Relaxed structures from a DFT study of these cases:
- MoCl5 adsorbed on a full inhibitor layer of aniline (bound by aniline → C6H6N* + H*; 2.7 per nm²) on bare NiSi(010), in the setting Pnma, whose b is the shortest axis
- the reaction MoCl5 → MoCl4* + Cl* at a full inhibitor layer of aniline (bound by aniline → C6H6N* + H*; 2.7 per nm²) on bare NiSi(010), in the setting Pnma, whose b is the shortest axis
- MoCl5 adsorbed on a full inhibitor layer of aniline (bound by aniline → C6H6N* + H*; 2.7 per nm²), less one molecule per cell, on bare NiSi(010), in the setting Pnma, whose b is the shortest axis
- the reaction MoCl5 → MoCl4* + Cl* at a full inhibitor layer of aniline (bound by aniline → C6H6N* + H*; 2.7 per nm²), less one molecule per cell, on bare NiSi(010), in the setting Pnma, whose b is the shortest axis

They can include metastable forms and reference structures, such as a clean host or a free molecule. Learned potentials proposed many of the starting structures, and made any amorphous part.

A slab (C12H14N2Ni40Si40), relaxed in r2SCAN+rVV10 with the first 32 atoms held:
108
Lattice="10.1792 0 0 0 11.0949 0 0 0 25" pbc="T T F"
Si 4.181 0.468 6
Si 9.271 0.468 6
Si 1.636 2.305 6
Si 6.726 2.305 6
Ni 5.048 3.819 6
Ni 10.138 3.819 6
Ni 2.503 4.502 6
Ni 7.593 4.502 6
Si 4.181 6.016 6
Si 9.271 6.016 6
Si 1.636 7.853 6
Si 6.726 7.853 6
Ni 5.048 9.367 6
Ni 10.138 9.367 6
Ni 2.503 10.049 6
Ni 7.593 10.049 6
Ni 2.586 1.045 7.674
Ni 7.676 1.045 7.674
Ni 0.041 1.728 7.674
Ni 5.131 1.728 7.674
Si 3.453 3.242 7.674
Si 8.543 3.242 7.674
Si 0.908 5.079 7.674
Si 5.998 5.079 7.674
Ni 2.586 6.593 7.674
Ni 7.676 6.593 7.674
Ni 0.041 7.276 7.674
Ni 5.131 7.276 7.674
Si 3.453 8.79 7.674
Si 8.543 8.79 7.674
Si 0.908 10.626 7.674
Si 5.998 10.626 7.674
Si 4.175 0.265 9.17
Si 9.253 0.268 9.186
Si 1.619 2.498 9.175
Si 6.734 2.495 9.178
Ni 5.039 9.249 9.339
Ni 5.019 3.934 9.37
Ni 10.095 3.934 9.38
Ni 2.485 4.607 9.363
Ni 7.57 4.622 9.395
Si 4.183 6.107 9.398
Si 9.259 6.132 9.431
Si 1.639 7.767 9.399
Ni 10.119 9.257 9.351
Ni 2.462 9.934 9.378
Ni 7.547 9.918 9.407
Si 6.739 7.728 9.451
Ni 2.556 1.058 10.547
Ni 5.129 1.703 10.541
Ni 7.649 1.057 10.605
Ni 0.024 1.685 10.594
Si 3.426 3.14 10.876
Si 8.503 3.15 10.892
Si 0.834 10.657 10.947
Si 5.912 10.686 10.937
Si 0.932 5.075 11.181
Si 6.011 5.051 11.222
Ni 2.601 6.636 11.15
Ni 5.114 7.228 11.182
Ni 0.071 7.269 11.19
Si 8.571 8.819 11.222
Si 3.58 8.91 11.201
Ni 7.677 6.65 11.319
Ni 10.11 3.417 12.421
Ni 7.552 10.437 12.448
Ni 2.48 10.537 12.446
Si 9.335 0.8 12.529
Si 4.224 0.971 12.502
Si 1.667 1.865 12.517
Ni 5.018 3.358 12.455
Si 6.869 1.975 12.568
Ni 2.423 4.097 12.551
Ni 7.591 4.213 12.568
Si 1.73 8.267 12.647
Si 4.099 5.609 12.696
Ni 10.096 9.64 12.724
Si 9.329 5.728 12.788
Si 6.562 8.21 12.758
Ni 4.98 9.862 12.764
H 2.205 7.732 13.964
H 4.307 6.129 14.08
H 8.515 8.492 14.262
C 10.054 6.264 14.49
N 9.482 8.686 14.519
H 7.533 5.84 14.6
C 6.356 7.641 14.58
H 0.535 4.235 14.732
N 4.751 9.495 14.735
H 3.748 9.403 14.885
C 10.09 7.532 15.108
C 0.559 5.236 15.162
C 6.878 6.484 15.175
H 9.445 9.44 15.198
H 5.027 10.372 15.173
C 5.437 8.369 15.346
C 1.273 5.435 16.334
C 0.606 7.733 16.3
C 6.543 6.098 16.464
C 5.088 7.993 16.637
H 0.618 8.727 16.738
H 1.802 4.608 16.791
H 6.97 5.192 16.877
C 1.296 6.699 16.911
C 5.65 6.859 17.208
H 4.355 8.579 17.183
H 1.84 6.878 17.83
H 5.378 6.564 18.214
